Relaxed structures from a DFT study of a free-standing (001) film of 6 cation layers cut from monoclinic (P21/c) HfO2; 2×1 cell, bare, doped with 2 Y for Hf and 1 O vacancy per 53 Å² cell

They can include metastable forms, forms that only their symmetry keeps from distorting, and reference structures, such as a clean host or a free molecule. Many lattices were held, and may come from another functional. Learned potentials proposed many of the starting structures, and made any amorphous part.

A film (22 Hf, 47 O and 2 Y atoms), relaxed in r2SCAN+rVV10:
71
Lattice="10.1736 0 0 0 5.1829 0 0 0 29.3" pbc="T T F"
O 4.004 1.533 7.023
O 9.089 1.533 7.007
O 1.221 4.189 7.366
O 6.297 4.191 7.365
Hf 2.782 0.255 7.932
Hf 7.867 0.258 7.919
Hf 0.047 2.781 8.166
Hf 5.131 2.786 8.176
O 1.554 1.568 8.672
O 6.637 1.568 8.671
O 3.551 3.887 9.088
O 8.641 3.89 9.068
O 3.92 1.221 9.589
O 9.008 1.225 9.564
O 0.771 3.516 10.103
O 5.861 3.528 10.107
Hf 2.449 2.386 10.49
Hf 7.536 2.386 10.475
Hf 4.685 4.969 10.883
Hf 9.78 4.976 10.861
O 1.259 0.934 11.235
O 6.327 0.95 11.247
O 3.108 3.886 11.826
O 8.197 3.89 11.803
O 8.664 1.363 12.112
O 3.576 1.37 12.158
O 0.337 4.308 12.755
O 5.422 4.293 12.782
Hf 2.037 0.238 13.095
Hf 7.122 0.245 13.078
Hf 4.233 2.828 13.532
Hf 9.336 2.822 13.481
O 0.863 1.723 13.803
O 5.916 1.705 13.845
O 7.762 3.926 14.447
O 2.681 3.937 14.482
O 8.254 1.271 14.68
O 3.164 1.257 14.765
O 10.082 3.488 15.349
O 4.976 3.499 15.457
Hf 1.596 2.382 15.702
Hf 6.699 2.397 15.676
Hf 8.926 4.989 16.076
Hf 3.782 4.983 16.174
O 0.442 0.894 16.399
O 5.472 0.924 16.467
O 2.265 3.831 17.102
O 7.328 3.908 17.056
O 7.836 1.388 17.242
O 2.712 1.32 17.373
O 9.7 4.27 17.889
O 4.502 4.359 18.248
Hf 6.326 0.282 18.266
Hf 1.164 0.201 18.365
Hf 8.477 2.877 18.684
Hf 3.288 2.763 18.791
O 10.08 1.644 19.019
O 4.977 1.558 19.172
O 6.83 3.97 19.618
O 1.931 3.989 19.718
O 7.472 1.346 19.817
O 2.275 1.322 19.984
O 9.208 3.73 20.444
Y 3.952 0.089 20.621
O 4.162 3.17 20.928
Y 0.524 2.323 20.989
Hf 6.059 2.504 20.989
Hf 7.925 5.038 21.335
O 5.812 0.656 21.7
O 9.447 0.903 21.993
O 7.126 3.478 22.293

A film (22 Hf, 47 O and 2 Y atoms), relaxed in r2SCAN+rVV10:
71
Lattice="10.1736 0 0 0 5.1829 0 0 0 29.3" pbc="T T F"
O 4.057 1.522 6.986
O 9.151 1.519 6.983
O 1.272 4.177 7.344
O 6.355 4.181 7.334
Hf 2.839 0.245 7.899
Hf 7.925 0.243 7.891
Hf 0.102 2.768 8.144
Hf 5.188 2.773 8.141
O 1.61 1.555 8.646
O 6.698 1.558 8.633
O 8.696 3.874 9.041
O 3.608 3.878 9.055
O 3.979 1.213 9.549
O 9.065 1.207 9.544
O 0.823 3.5 10.087
O 5.917 3.51 10.068
Hf 7.593 2.375 10.446
Hf 2.505 2.37 10.458
Hf 4.743 4.956 10.84
Hf 9.834 4.962 10.844
O 1.312 0.92 11.212
O 6.392 0.929 11.203
O 3.161 3.873 11.794
O 8.256 3.875 11.773
O 3.634 1.349 12.11
O 8.721 1.355 12.099
O 5.486 4.275 12.723
O 0.38 4.311 12.761
Hf 7.179 0.226 13.043
Hf 2.092 0.233 13.068
Hf 4.29 2.817 13.476
Hf 9.396 2.804 13.473
O 0.93 1.731 13.781
O 5.974 1.688 13.791
O 7.831 3.918 14.409
O 2.726 3.92 14.452
O 3.228 1.254 14.709
O 8.305 1.251 14.682
O 5.058 3.521 15.342
O 10.106 3.425 15.402
Hf 6.744 2.387 15.634
Hf 1.676 2.373 15.682
Hf 3.86 4.965 16.11
Hf 8.956 4.963 16.071
O 0.533 0.823 16.333
O 5.513 0.958 16.436
O 7.396 3.847 16.994
O 2.318 3.859 17.081
O 7.851 1.323 17.26
O 2.814 1.366 17.331
O 4.635 4.276 17.999
O 9.682 4.341 17.999
Hf 1.269 0.208 18.25
Hf 6.25 0.32 18.287
Hf 8.524 2.791 18.581
Hf 3.439 2.816 18.82
O 0.018 1.673 18.868
O 5.086 1.681 19.199
O 7.092 4.055 19.523
O 1.746 3.862 19.649
O 2.343 1.245 19.93
O 7.516 1.36 19.91
O 9.185 3.281 20.61
O 4.153 3.654 20.715
Hf 0.734 2.281 20.814
Y 6.073 2.833 20.976
Hf 8.403 5.057 21.008
Y 2.518 4.785 21.503
O 0.066 0.556 21.603
O 7.018 4.477 22.189
O 1.71 3.05 22.317

A film (22 Hf, 47 O and 2 Y atoms), relaxed in r2SCAN+rVV10:
71
Lattice="10.1736 0 0 0 5.1829 0 0 0 29.3" pbc="T T F"
O 9.147 1.549 6.986
O 4.053 1.55 6.99
O 6.349 4.208 7.343
O 1.264 4.207 7.359
Hf 2.835 0.273 7.905
Hf 7.923 0.27 7.894
Hf 5.183 2.798 8.148
Hf 0.095 2.793 8.153
O 6.697 1.587 8.635
O 1.609 1.586 8.651
O 8.689 3.899 9.049
O 3.601 3.903 9.065
O 9.064 1.231 9.543
O 3.977 1.238 9.552
O 0.811 3.517 10.106
O 5.91 3.532 10.078
Hf 7.591 2.401 10.447
Hf 2.503 2.397 10.464
Hf 4.737 4.981 10.847
Hf 9.83 4.992 10.852
O 1.316 0.937 11.212
O 6.39 0.951 11.201
O 3.152 3.899 11.805
O 8.249 3.903 11.783
O 3.633 1.376 12.109
O 8.719 1.389 12.089
O 5.479 4.303 12.729
O 0.362 4.359 12.786
Hf 7.178 0.248 13.038
Hf 2.089 0.262 13.073
Hf 4.286 2.84 13.481
Hf 9.386 2.832 13.479
O 5.974 1.713 13.789
O 0.932 1.78 13.769
O 7.818 3.945 14.429
O 2.718 3.945 14.461
O 8.311 1.268 14.643
O 3.221 1.276 14.703
O 5.051 3.537 15.343
O 10.077 3.427 15.437
Hf 6.747 2.408 15.622
Hf 1.663 2.403 15.678
Hf 3.841 4.977 16.112
Hf 8.966 5.023 16.072
O 0.553 0.819 16.309
O 5.513 0.959 16.418
O 7.378 3.899 17.039
O 2.282 3.885 17.09
O 7.883 1.4 17.164
O 2.804 1.384 17.308
O 4.637 4.224 17.968
O 9.617 4.487 18.069
Hf 6.32 0.218 18.195
Hf 1.241 0.27 18.279
Hf 8.527 2.855 18.629
O 0.069 1.847 18.814
Hf 3.369 2.822 18.776
O 4.992 1.529 19.139
O 7.469 1.33 19.6
O 1.798 3.929 19.642
O 6.93 3.988 19.683
O 2.33 1.308 19.901
Hf 5.952 2.436 20.636
O 9.059 3.222 20.737
O 4.224 3.489 20.726
Hf 0.714 2.392 20.844
Y 8.312 0.123 21.215
Y 2.615 4.851 21.477
O 0.241 0.601 21.558
O 6.561 1.239 22.046
O 1.708 3.197 22.314

A film (22 Hf, 47 O and 2 Y atoms), relaxed in r2SCAN+rVV10:
71
Lattice="10.1736 0 0 0 5.1829 0 0 0 29.4" pbc="T T F"
O 3.794 1.467 6.992
O 8.884 1.464 6.991
O 1.041 4.11 7.287
O 6.121 4.113 7.294
Hf 2.57 0.193 7.899
Hf 7.656 0.193 7.897
Hf 4.94 2.732 8.123
Hf 10.03 2.733 8.118
O 1.319 1.478 8.669
O 6.407 1.481 8.667
O 3.37 3.834 9.036
O 8.461 3.835 9.028
O 3.699 1.174 9.56
O 8.785 1.176 9.562
O 0.624 3.534 9.999
O 5.704 3.527 10.01
Hf 2.238 2.335 10.461
Hf 7.32 2.33 10.46
Hf 4.494 4.913 10.83
Hf 9.586 4.912 10.824
O 0.992 0.967 11.281
O 6.078 0.959 11.278
O 2.925 3.841 11.777
O 8.018 3.835 11.763
O 3.357 1.306 12.118
O 8.433 1.291 12.129
O 0.218 4.126 12.633
O 5.291 4.14 12.655
Hf 1.83 0.179 13.071
Hf 6.901 0.178 13.077
Hf 4.046 2.768 13.488
Hf 9.131 2.774 13.457
O 0.523 1.49 13.937
O 5.627 1.51 13.946
O 2.508 3.878 14.442
O 7.585 3.856 14.404
O 8.016 1.218 14.73
O 2.944 1.258 14.676
O 9.979 3.608 15.216
O 4.92 3.617 15.286
Hf 1.352 2.329 15.672
Hf 6.483 2.32 15.715
Hf 8.702 4.915 16.095
Hf 3.664 4.963 16.109
O 10.126 1.168 16.747
O 5.03 1.309 16.746
O 7.289 3.702 17.018
O 2.359 1.116 17.101
O 2.129 3.73 17.068
O 7.571 1.17 17.319
O 9.714 4.038 17.772
O 4.38 4.379 17.973
Hf 1.085 0.05 18.297
Y 3.712 2.379 18.252
Hf 8.625 2.478 18.45
Y 6.204 0.047 18.71
O 10.119 1.384 19.354
O 7.763 3.917 19.596
O 2.467 1.062 19.733
O 5.174 1.863 19.775
O 7.728 1.415 20.176
O 0.595 4.045 20.247
O 5.293 4.452 20.837
Hf 9.06 5.167 20.937
Hf 1.214 2.208 20.969
Hf 6.674 2.995 21.239
Hf 4.288 0.988 21.339
O 10.12 1.218 22.033
O 2.824 2.173 22.051
O 8.081 4.02 22.168
O 5.674 1.775 22.409

A film (22 Hf, 47 O and 2 Y atoms), relaxed in r2SCAN+rVV10:
71
Lattice="10.1736 0 0 0 5.1829 0 0 0 29.3" pbc="T T F"
O 3.97 1.485 7.012
O 9.05 1.485 7.02
O 1.21 4.133 7.312
O 6.297 4.13 7.31
Hf 2.743 0.213 7.918
Hf 7.824 0.213 7.924
Hf 0.027 2.755 8.142
Hf 5.113 2.753 8.141
O 1.494 1.503 8.682
O 6.573 1.496 8.698
O 3.544 3.854 9.054
O 8.633 3.859 9.054
O 3.872 1.195 9.582
O 8.952 1.2 9.594
O 0.79 3.544 10.028
O 5.883 3.557 10.023
Hf 2.408 2.35 10.481
Hf 7.488 2.352 10.491
Hf 4.668 4.933 10.849
Hf 9.752 4.929 10.847
O 1.172 0.97 11.285
O 6.243 0.99 11.318
O 8.19 3.85 11.79
O 3.103 3.854 11.794
O 3.529 1.318 12.148
O 8.604 1.302 12.171
O 5.475 4.148 12.661
O 0.383 4.161 12.664
Hf 2.001 0.199 13.091
Hf 7.067 0.2 13.113
Hf 4.217 2.795 13.503
Hf 9.326 2.786 13.487
O 0.741 1.548 13.92
O 5.788 1.526 13.993
O 7.779 3.882 14.435
O 2.687 3.902 14.462
O 3.122 1.264 14.735
O 8.164 1.255 14.786
O 10.168 3.59 15.255
O 5.096 3.653 15.255
Hf 1.555 2.307 15.747
Hf 6.633 2.386 15.732
Hf 8.923 4.93 16.086
Hf 3.773 4.954 16.124
O 0.223 1.047 16.59
O 5.283 1.29 16.836
O 7.335 3.866 17.043
O 2.36 3.714 17.098
O 2.654 1.147 17.262
O 7.783 1.29 17.465
O 9.724 3.998 17.786
O 4.755 4.229 17.826
Y 1.167 0.053 18.419
Hf 6.332 0.098 18.367
Y 3.814 2.462 18.529
Hf 8.582 2.735 18.737
O 10.126 1.575 19.366
O 5.079 1.074 19.678
O 7.252 3.98 19.68
O 2.437 1.312 20.123
O 7.559 1.401 20.3
O 9.727 3.801 20.434
O 4.705 3.646 20.481
Hf 0.853 2.354 21.012
Hf 3.786 0.109 21.082
O 2.175 3.943 21.228
Hf 6.117 2.529 21.263
Hf 8.482 5.051 21.297
O 9.881 1.124 22.089
O 4.923 1.241 22.265
O 7.267 3.831 22.288

A film (22 Hf, 47 O and 2 Y atoms), relaxed in r2SCAN+rVV10:
71
Lattice="10.1736 0 0 0 5.1829 0 0 0 29.4" pbc="T T F"
O 3.98 1.449 6.991
O 9.073 1.447 6.984
O 1.216 4.097 7.304
O 6.299 4.101 7.302
Hf 2.756 0.175 7.898
Hf 7.846 0.175 7.89
Hf 0.036 2.71 8.124
Hf 5.122 2.713 8.125
O 6.605 1.473 8.647
O 1.513 1.468 8.661
O 3.549 3.816 9.039
O 8.636 3.813 9.03
O 3.888 1.155 9.562
O 8.978 1.151 9.553
O 0.787 3.487 10.028
O 5.872 3.481 10.026
Hf 2.42 2.308 10.462
Hf 7.51 2.307 10.452
Hf 4.673 4.887 10.829
Hf 9.764 4.893 10.829
O 6.287 0.903 11.238
O 1.196 0.913 11.26
O 3.102 3.806 11.778
O 8.194 3.811 11.765
O 3.542 1.267 12.137
O 8.632 1.281 12.121
O 5.454 4.148 12.668
O 0.365 4.155 12.679
Hf 2.004 0.159 13.079
Hf 7.099 0.156 13.061
Hf 4.246 2.743 13.472
Hf 9.306 2.756 13.476
O 5.864 1.543 13.861
O 0.765 1.557 13.887
O 2.685 3.842 14.434
O 7.769 3.852 14.417
O 8.22 1.201 14.719
O 3.105 1.198 14.756
O 5.055 3.508 15.273
O 10.138 3.542 15.295
Hf 1.566 2.338 15.674
Hf 6.661 2.254 15.723
Hf 3.85 4.886 16.083
Hf 8.843 4.904 16.104
O 5.355 0.953 16.514
O 0.304 1.026 16.583
O 7.387 3.714 17.008
O 2.21 3.826 17.071
O 7.806 1.159 17.324
O 2.701 1.293 17.453
O 4.583 3.974 17.835
O 9.75 4.186 17.924
Hf 1.168 0.102 18.232
Y 6.284 5.14 18.418
Y 8.549 2.652 18.757
Hf 3.366 2.769 18.75
O 4.908 1.448 19.346
O 10.165 1.237 19.577
O 1.995 4.043 19.715
O 7.019 3.665 19.91
O 2.456 1.523 20.355
O 7.48 1.148 20.468
O 4.423 3.717 20.531
Hf 5.807 2.288 20.851
O 9.618 3.677 20.86
Hf 9.198 0.38 21.061
Hf 1.158 2.775 21.328
Hf 3.38 5.172 21.316
O 4.796 1.095 22.14
O 0.136 1.349 22.318
O 2.189 4.04 22.416

A film (22 Hf, 47 O and 2 Y atoms), relaxed in r2SCAN+rVV10:
71
Lattice="10.1736 0 0 0 5.1829 0 0 0 29.2" pbc="T T F"
O 3.833 1.481 7.002
O 8.906 1.488 7
O 1.073 4.133 7.286
O 6.165 4.126 7.285
Hf 2.6 0.214 7.904
Hf 7.683 0.215 7.907
Hf 4.978 2.757 8.123
Hf 10.062 2.759 8.119
O 1.349 1.502 8.668
O 6.425 1.489 8.692
O 3.411 3.857 9.03
O 8.496 3.863 9.038
O 3.724 1.199 9.579
O 8.81 1.205 9.572
O 0.66 3.558 9.994
O 5.754 3.572 9.995
Hf 2.262 2.354 10.47
Hf 7.346 2.351 10.476
Hf 4.531 4.932 10.833
Hf 9.615 4.932 10.822
O 1.025 0.979 11.276
O 6.088 1.01 11.322
O 2.972 3.855 11.765
O 8.05 3.859 11.782
O 8.461 1.315 12.134
O 3.379 1.309 12.161
O 0.255 4.139 12.618
O 5.354 4.123 12.629
Hf 1.846 0.19 13.079
Hf 6.936 0.201 13.101
Hf 4.108 2.784 13.486
Hf 9.157 2.803 13.47
O 0.558 1.53 13.916
O 5.634 1.479 14.016
O 2.58 3.889 14.408
O 7.638 3.893 14.455
O 8.054 1.272 14.708
O 2.929 1.252 14.775
O 4.997 3.666 15.221
O 10.086 3.701 15.196
Hf 1.361 2.337 15.686
Hf 6.513 2.334 15.761
Hf 3.676 4.923 16.077
Hf 8.791 4.979 16.105
O 10.103 1.36 16.679
O 4.971 1.3 16.782
O 2.245 3.653 17.011
O 7.425 3.686 17.098
O 7.546 1.121 17.211
O 2.443 1.021 17.443
O 4.602 4.037 17.744
O 9.821 4.269 17.849
Hf 3.719 2.372 18.339
Y 8.961 2.346 18.364
Y 6.247 5.144 18.499
Hf 1.363 4.904 18.669
O 5.232 1.661 19.443
O 0.212 1.201 19.58
O 2.623 3.553 19.592
O 7.723 1.179 20.096
O 2.67 0.986 20.223
O 0.262 3.876 20.36
O 5.335 4.04 20.443
Hf 9.203 0.103 21.046
Hf 6.297 2.365 21.042
Hf 1.451 2.44 21.128
O 7.847 3.752 21.34
Hf 3.858 4.972 21.309
O 5.096 1.196 22.127
O 0.17 1.261 22.178
O 2.684 3.637 22.2

A film (22 Hf, 47 O and 2 Y atoms), relaxed in r2SCAN+rVV10:
71
Lattice="10.1736 0 0 0 5.1829 0 0 0 29.4" pbc="T T F"
O 3.978 1.549 6.998
O 9.041 1.557 7.016
O 1.19 4.213 7.324
O 6.295 4.194 7.31
Hf 2.744 0.283 7.906
Hf 7.821 0.28 7.921
Hf 0.017 2.821 8.146
Hf 5.111 2.816 8.136
O 1.508 1.589 8.656
O 6.569 1.559 8.701
O 3.537 3.915 9.036
O 8.62 3.926 9.06
O 3.875 1.256 9.568
O 8.953 1.265 9.587
O 5.875 3.621 10.027
O 0.763 3.582 10.05
Hf 2.413 2.421 10.465
Hf 7.486 2.418 10.487
Hf 4.669 5.006 10.844
Hf 9.745 4.997 10.849
O 1.198 0.999 11.234
O 6.236 1.065 11.328
O 3.1 3.938 11.763
O 8.171 3.917 11.797
O 3.536 1.411 12.139
O 8.599 1.372 12.152
O 5.46 4.228 12.681
O 0.344 4.271 12.698
Hf 2.011 0.263 13.06
Hf 7.065 0.268 13.116
Hf 4.224 2.865 13.512
Hf 9.296 2.854 13.476
O 0.765 1.665 13.831
O 5.782 1.586 14.029
O 7.739 3.939 14.446
O 2.7 3.973 14.396
O 3.126 1.338 14.725
O 8.177 1.292 14.753
O 10.08 3.561 15.301
O 5.095 3.732 15.346
Hf 1.527 2.368 15.67
Hf 6.655 2.419 15.769
Hf 8.886 4.987 16.095
Hf 3.809 5.08 16.124
O 0.298 0.969 16.491
O 5.25 1.448 16.895
O 2.296 3.843 16.92
O 7.396 3.848 17.095
O 2.555 1.235 17.24
O 7.878 1.332 17.373
O 9.775 4.129 17.903
O 4.447 4.552 18.045
Hf 1.257 0.061 18.304
Y 6.386 0.069 18.47
Y 3.63 2.61 18.479
Hf 8.704 2.672 18.72
O 0.086 1.475 19.195
O 2.085 3.784 19.566
O 7.276 3.714 19.794
O 2.469 1.099 20.058
O 7.554 1.21 20.213
O 4.695 3.328 20.389
O 9.701 3.579 20.544
Hf 1.031 2.318 20.992
Hf 3.39 4.713 21.014
Hf 6.259 2.472 21.224
Hf 8.517 4.899 21.329
O 5.026 0.81 21.412
O 9.972 0.978 21.912
O 2.254 3.53 22.112
O 7.317 3.69 22.402

A film (22 Hf, 47 O and 2 Y atoms), relaxed in r2SCAN+rVV10:
71
Lattice="10.1736 0 0 0 5.1829 0 0 0 29.3" pbc="T T F"
O 3.788 1.53 7.044
O 8.951 1.515 7.007
O 6.133 4.177 7.331
O 1.069 4.157 7.355
Hf 7.705 0.241 7.898
Hf 2.585 0.249 7.968
Hf 4.953 2.793 8.155
Hf 10.064 2.77 8.173
O 6.449 1.545 8.643
O 1.342 1.52 8.781
O 8.489 3.865 9.009
O 3.39 3.887 9.091
O 3.732 1.217 9.615
O 8.825 1.208 9.557
O 5.702 3.545 10.057
O 0.679 3.633 10.109
Hf 7.339 2.381 10.424
Hf 2.304 2.402 10.551
Hf 4.529 4.979 10.889
Hf 9.661 5.029 10.885
O 6.173 0.95 11.272
O 0.954 1.184 11.427
O 8.063 3.868 11.712
O 3.007 3.886 11.859
O 8.463 1.331 12.069
O 3.505 1.396 12.171
O 5.386 4.206 12.729
O 0.042 4.391 12.882
Hf 7.021 0.181 13.083
Y 1.908 0.239 13.252
Hf 9.195 2.716 13.331
Hf 4.215 2.793 13.533
O 5.837 1.593 13.905
O 0.672 2.084 14.27
O 7.874 3.837 14.426
O 8.193 1.293 14.669
O 2.757 3.846 14.664
O 3.255 1.253 14.936
O 5.161 3.548 15.355
Hf 6.729 2.341 15.74
Hf 1.861 2.281 15.924
Y 8.971 4.987 16.106
Hf 3.968 4.891 16.232
O 0.703 0.742 16.52
O 5.609 0.894 16.589
O 7.461 3.709 17.146
O 2.518 3.723 17.222
O 7.958 1.213 17.479
O 2.904 1.181 17.599
O 10.062 3.796 17.731
O 4.816 4.109 18.035
Hf 1.299 0.021 18.415
Hf 6.427 0.107 18.434
Hf 8.69 2.692 18.74
Hf 3.627 2.693 18.874
O 0.088 1.392 19.222
O 5.25 1.522 19.275
O 2.154 3.853 19.744
O 7.265 3.868 19.685
O 7.57 1.198 20.229
O 2.477 1.208 20.298
O 9.676 3.601 20.459
O 4.534 3.548 20.656
Hf 0.912 2.312 21.125
Hf 6.018 2.291 21.162
Hf 8.408 4.841 21.32
Hf 3.273 4.843 21.408
O 4.83 0.915 21.992
O 9.899 0.946 21.961
O 7.211 3.56 22.249
O 2.019 3.57 22.293

A film (22 Hf, 47 O and 2 Y atoms), relaxed in r2SCAN+rVV10:
71
Lattice="10.1736 0 0 0 5.1829 0 0 0 29.2" pbc="T T F"
O 8.778 1.445 6.98
O 3.475 1.535 7.11
O 5.864 4.185 7.279
O 0.888 4.104 7.362
Hf 7.468 0.218 7.861
Hf 2.311 0.247 8.059
Hf 4.722 2.806 8.145
Hf 9.845 2.731 8.15
O 6.219 1.553 8.603
O 8.242 3.78 8.842
O 1.035 1.452 8.98
O 3.182 3.905 9.14
O 8.584 1.168 9.522
O 3.48 1.258 9.674
O 5.524 3.603 9.996
O 0.513 3.762 10.095
Hf 7.153 2.431 10.369
Hf 2.109 2.497 10.621
Hf 9.575 0.008 10.913
Hf 4.36 5.017 10.886
O 5.969 1.008 11.245
O 8.016 3.943 11.574
O 0.649 1.512 11.701
O 2.824 3.978 11.893
O 8.239 1.397 11.988
O 3.314 1.463 12.212
O 5.282 4.174 12.642
O 10.111 4.5 12.922
Hf 6.905 0.172 13.009
Hf 9.231 2.686 13.184
Y 1.825 0.307 13.388
Hf 4.126 2.813 13.572
O 5.725 1.558 13.894
O 7.83 3.788 14.253
O 0.559 2.208 14.413
O 8.15 1.253 14.527
O 2.729 3.898 14.716
O 3.21 1.334 14.998
O 5.212 3.643 15.267
Hf 6.755 2.374 15.606
Y 9.083 4.934 15.832
Hf 1.761 2.349 16.056
Hf 4.022 4.959 16.222
O 0.849 0.561 16.408
O 5.676 0.97 16.583
O 7.658 3.666 16.983
O 8.161 1.126 17.339
O 0.159 3.48 17.314
O 2.738 3.688 17.25
O 2.937 1.146 17.684
O 5.037 4.077 17.947
Hf 6.608 0.093 18.318
Hf 1.337 5.018 18.321
Hf 8.895 2.615 18.541
Hf 3.856 2.677 18.849
O 0.34 1.383 19.117
O 5.481 1.503 19.252
O 7.577 3.888 19.506
O 2.504 4.003 19.699
O 10.095 3.808 20.038
O 7.848 1.255 20.057
O 2.81 1.414 20.434
O 4.849 3.611 20.609
Hf 1.201 2.466 21.03
Hf 6.331 2.353 21.07
Hf 8.776 4.932 21.076
Hf 3.594 4.95 21.352
O 10.143 1.106 21.813
O 5.2 0.982 21.957
O 7.651 3.631 22.047
O 2.238 3.757 22.22

A film (22 Hf, 47 O and 2 Y atoms), relaxed in r2SCAN+rVV10:
71
Lattice="10.1736 0 0 0 5.1829 0 0 0 29.3" pbc="T T F"
O 3.947 1.502 7.029
O 9.069 1.487 7.014
O 6.287 4.141 7.283
O 1.2 4.144 7.372
Hf 7.831 0.207 7.9
Hf 2.733 0.235 7.956
Hf 5.112 2.772 8.133
Hf 0.013 2.749 8.171
O 6.58 1.51 8.649
O 1.486 1.514 8.737
O 8.625 3.854 9.035
O 3.54 3.868 9.082
O 3.86 1.218 9.607
O 8.955 1.175 9.574
O 5.901 3.582 9.99
O 0.756 3.524 10.116
Hf 7.469 2.33 10.459
Hf 2.416 2.383 10.52
Hf 4.679 4.94 10.843
Hf 9.759 4.965 10.88
O 1.195 0.974 11.339
O 6.223 1.012 11.272
O 8.265 3.768 11.784
O 3.033 3.925 11.824
O 8.672 1.274 12.101
O 3.542 1.385 12.205
O 5.411 4.112 12.597
O 0.356 4.276 12.882
Y 7.087 0.118 13.191
Hf 2.041 0.257 13.152
Hf 9.352 2.682 13.346
Hf 4.249 2.827 13.538
O 0.828 1.754 13.939
O 5.926 1.769 14.014
O 2.799 4.01 14.537
O 8.309 3.851 14.707
O 3.27 1.313 14.853
O 8.32 1.329 14.887
O 5.298 3.831 15.283
Hf 6.745 2.458 15.758
Y 1.688 2.446 15.883
Hf 3.975 5.054 16.178
Hf 8.892 5.102 16.272
O 0.524 0.706 16.507
O 5.567 1.113 16.689
O 2.561 3.938 17.213
O 7.472 3.867 17.203
O 7.954 1.276 17.536
O 2.83 1.315 17.604
O 10.006 3.848 17.677
O 4.853 4.178 18
Hf 1.313 0.114 18.394
Hf 6.359 0.217 18.497
Hf 3.6 2.821 18.825
Hf 8.668 2.785 18.794
O 0.057 1.48 19.216
O 5.176 1.607 19.339
O 2.098 3.909 19.726
O 7.232 3.967 19.721
O 2.428 1.27 20.293
O 7.513 1.303 20.273
O 9.642 3.696 20.466
O 4.511 3.689 20.633
Hf 0.891 2.399 21.117
Hf 5.955 2.404 21.196
Hf 8.37 4.938 21.342
Hf 3.239 4.949 21.417
O 4.76 1.042 22.04
O 9.867 1.042 21.962
O 1.993 3.659 22.286
O 7.163 3.673 22.278

A film (22 Hf, 47 O and 2 Y atoms), relaxed in r2SCAN+rVV10:
71
Lattice="10.1736 0 0 0 5.1829 0 0 0 29.3" pbc="T T F"
O 3.911 1.433 7.004
O 8.944 1.462 7.025
O 1.118 4.106 7.299
O 6.229 4.081 7.304
Hf 2.667 0.172 7.905
Hf 7.731 0.184 7.934
Hf 5.04 2.71 8.135
Hf 10.116 2.728 8.135
O 1.421 1.48 8.648
O 6.469 1.437 8.752
O 3.46 3.786 9.011
O 8.556 3.841 9.056
O 3.79 1.121 9.574
O 8.859 1.187 9.596
O 0.715 3.522 10.016
O 5.811 3.552 10.018
Hf 2.349 2.333 10.444
Hf 7.396 2.33 10.514
Hf 9.674 4.912 10.823
Hf 4.597 4.902 10.879
O 1.089 0.968 11.246
O 6.116 1.02 11.425
O 3.056 3.81 11.742
O 8.105 3.856 11.781
O 3.467 1.258 12.125
O 8.51 1.324 12.157
O 5.462 4.023 12.716
O 0.278 4.197 12.658
Hf 1.884 0.229 13.059
Hf 7.016 0.179 13.147
Hf 4.172 2.68 13.51
Hf 9.259 2.785 13.472
O 0.658 1.618 13.895
O 5.605 1.146 14.259
O 2.639 3.915 14.312
O 7.77 3.93 14.461
O 2.916 1.34 14.633
O 8.243 1.25 14.743
O 10.126 3.649 15.299
O 4.809 3.228 15.42
Hf 1.611 2.522 15.69
Y 6.748 2.52 15.791
Y 3.931 5.112 15.898
Hf 9.017 5.081 16.127
O 0.411 1.126 16.587
O 2.365 3.981 17.039
O 7.537 4.058 17.198
O 2.84 1.489 17.382
O 7.796 1.384 17.531
O 9.92 4.258 17.947
O 4.878 4.461 17.867
Hf 1.374 0.307 18.329
Hf 6.508 0.172 18.616
Hf 3.642 2.985 18.586
Hf 8.748 2.873 18.731
O 5.306 1.792 18.974
O 0.074 1.613 19.228
O 2.16 4.008 19.593
O 7.262 3.868 19.766
O 2.441 1.323 20.12
O 7.464 1.188 20.332
O 4.561 3.76 20.442
O 9.617 3.669 20.576
Hf 0.904 2.391 21.077
Hf 5.971 2.464 21.07
Hf 3.238 4.965 21.243
Hf 8.384 4.916 21.439
O 4.743 1.087 21.818
O 9.913 1.025 21.971
O 2.055 3.669 22.175
O 7.1 3.651 22.296

A film (22 Hf, 47 O and 2 Y atoms), relaxed in r2SCAN+rVV10:
71
Lattice="10.1736 0 0 0 5.1829 0 0 0 29.3" pbc="T T F"
O 9.031 1.489 7.02
O 3.879 1.524 7.058
O 6.199 4.174 7.346
O 1.152 4.148 7.401
Hf 7.781 0.222 7.913
Hf 2.679 0.242 7.985
Hf 10.14 2.745 8.191
Hf 5.035 2.782 8.179
O 6.543 1.547 8.653
O 1.441 1.516 8.78
O 8.556 3.838 9.014
O 3.464 3.881 9.128
O 3.832 1.226 9.634
O 8.917 1.177 9.575
O 5.793 3.55 10.071
O 0.697 3.532 10.16
Hf 7.431 2.376 10.433
Hf 2.386 2.397 10.562
Hf 4.604 4.964 10.911
Hf 9.746 5.004 10.909
O 6.232 0.972 11.272
O 1.142 1.017 11.386
O 8.177 3.857 11.735
O 3.032 3.916 11.878
O 8.551 1.318 12.08
O 3.493 1.383 12.21
O 5.436 4.233 12.723
O 0.238 4.387 12.946
Hf 7.028 0.25 13.115
Hf 1.962 0.346 13.261
Hf 9.22 2.754 13.329
Hf 4.183 2.857 13.582
O 5.859 1.667 13.897
O 0.727 1.86 13.966
O 7.917 3.948 14.408
O 2.72 4.049 14.535
O 8.226 1.426 14.687
O 3.216 1.347 14.822
O 5.127 3.646 15.329
Hf 6.716 2.453 15.753
Y 1.631 2.473 15.977
Y 8.975 5.068 16.116
Hf 3.944 5.06 16.202
O 0.759 0.587 16.456
O 5.607 1.013 16.584
O 7.493 3.778 17.13
O 2.652 3.868 17.244
O 7.961 1.278 17.466
O 2.918 1.265 17.618
O 10.142 3.675 17.602
O 4.907 4.169 17.99
Hf 1.367 0.032 18.38
Hf 6.457 0.164 18.441
Hf 8.742 2.718 18.728
Hf 3.695 2.777 18.827
O 0.098 1.37 19.182
O 5.295 1.583 19.277
O 2.186 3.851 19.73
O 7.333 3.93 19.658
O 7.608 1.254 20.232
O 2.504 1.214 20.288
O 9.741 3.639 20.403
O 4.595 3.626 20.628
Hf 0.975 2.349 21.098
Hf 6.054 2.344 21.157
Hf 8.475 4.887 21.284
Hf 3.315 4.888 21.404
O 9.954 0.987 21.937
O 4.855 0.981 21.992
O 7.268 3.621 22.221
O 2.066 3.598 22.28
